Relaxed point defects in Zr3N2 (R-3c)

Each is one defect in a periodic cell, named by the atoms that it adds and removes. Nearby atoms may have rearranged, and its site needn't be the most stable one. Unless it was free, the lattice is the bulk crystal's, which may come from another functional.

One Zr vacancy (N24Zr35), relaxed in r2SCAN:
59
Lattice="2.8232 8.1498 -5.2374 8.4696 1.63 5.2374 8.4696 -1.63 -5.2374" pbc="T T T"
N 11.223 6.491 -8.011
Zr 10.317 1.638 -6.55
Zr 7.565 3.235 -6.549
Zr 10.432 4.982 -6.538
Zr 7.471 6.523 -6.545
N 8.495 4.893 -5.316
N 14.182 4.869 -5.269
N 8.475 1.626 -5.15
N 5.636 6.52 -5.158
N 16.865 6.52 -5.174
N 11.223 6.541 -5.083
Zr 12.221 1.64 -3.97
Zr 17.803 8.178 -3.957
Zr 9.47 -0.031 -3.914
Zr 6.562 1.587 -3.926
Zr 3.737 3.308 -3.924
Zr 9.381 3.296 -3.926
Zr 15.054 3.257 -3.893
Zr 6.615 4.896 -3.924
Zr 12.301 4.927 -3.949
Zr 3.717 6.508 -3.945
Zr 9.33 6.494 -3.901
Zr 15.024 6.455 -3.917
Zr 6.548 8.219 -3.942
Zr 12.189 8.159 -3.911
N 5.649 3.26 -2.699
N 11.291 3.283 -2.711
N 16.959 3.262 -2.688
N 8.394 8.158 -2.686
N 14.109 8.151 -2.698
N 11.353 0.03 -2.596
N 5.67 -0.007 -2.539
N 8.455 4.887 -2.527
N 14.122 4.882 -2.514
N 2.86 4.954 -2.515
Zr 7.61 -0.103 -1.318
Zr 13.148 0.003 -1.328
Zr 4.737 1.657 -1.31
Zr 10.415 1.662 -1.341
Zr 16.031 1.668 -1.306
Zr 7.501 3.235 -1.307
Zr 13.129 3.279 -1.31
Zr 4.777 4.861 -1.287
Zr 10.371 4.854 -1.308
Zr 7.501 6.53 -1.298
Zr 13.184 6.565 -1.31
Zr 10.27 8.147 -1.308
N 8.511 1.555 -0.11
N 14.103 1.635 -0.092
N 2.826 1.65 -0.108
N 11.281 6.526 -0.078
N 5.661 3.249 0.068
N 11.29 3.255 0.078
Zr 6.641 1.626 1.301
Zr 12.261 1.625 1.304
Zr 9.389 3.213 1.302
Zr 9.457 6.516 1.314
N 8.462 1.621 2.696
Zr 10.362 1.588 3.93

One N vacancy (N23Zr36), relaxed in r2SCAN:
59
Lattice="2.8232 8.1498 -5.2374 8.4696 1.63 5.2374 8.4696 -1.63 -5.2374" pbc="T T T"
Zr 7.487 6.517 -6.561
Zr 10.304 1.625 -6.549
Zr 10.356 4.885 -6.51
Zr 13.174 6.529 -6.506
N 8.466 4.896 -5.322
N 14.113 4.884 -5.319
N 8.461 1.623 -5.16
N 5.655 6.522 -5.166
N 11.292 6.52 -5.232
N 16.946 6.511 -5.158
Zr 9.49 0.049 -3.952
Zr 3.773 6.426 -3.955
Zr 6.574 1.581 -3.916
Zr 12.211 1.605 -3.92
Zr 3.755 3.296 -3.924
Zr 9.397 3.297 -3.932
Zr 15.029 3.303 -3.931
Zr 6.636 4.887 -3.932
Zr 12.285 4.897 -3.925
Zr 9.389 6.472 -3.928
Zr 15.035 6.487 -3.929
Zr 6.56 8.186 -3.92
Zr 12.205 8.191 -3.929
Zr 17.798 8.19 -3.95
N 5.654 3.254 -2.698
N 11.292 3.27 -2.702
N 16.936 3.262 -2.699
N 8.471 8.148 -2.698
N 14.107 8.151 -2.7
N 5.643 0.008 -2.533
N 11.299 -0.005 -2.537
N 2.819 4.881 -2.541
N 8.469 4.885 -2.544
N 14.12 4.892 -2.542
Zr 7.516 0.001 -1.265
Zr 13.197 -0.04 -1.31
Zr 4.725 1.68 -1.307
Zr 10.367 1.665 -1.325
Zr 16.019 1.664 -1.309
Zr 7.479 3.272 -1.303
Zr 13.124 3.254 -1.309
Zr 16.015 4.84 -1.302
Zr 4.727 4.863 -1.324
Zr 10.377 4.851 -1.311
Zr 7.56 6.56 -1.307
Zr 13.197 6.555 -1.314
Zr 10.305 8.149 -1.312
N 2.833 1.63 -0.075
N 8.475 1.635 -0.084
N 14.11 1.634 -0.076
N 11.291 6.514 -0.079
N 5.642 3.268 0.084
N 11.29 3.261 0.077
Zr 6.629 1.628 1.308
Zr 12.27 1.628 1.313
Zr 9.385 3.219 1.306
Zr 9.462 6.527 1.316
N 8.467 1.63 2.692
Zr 10.375 1.587 3.925
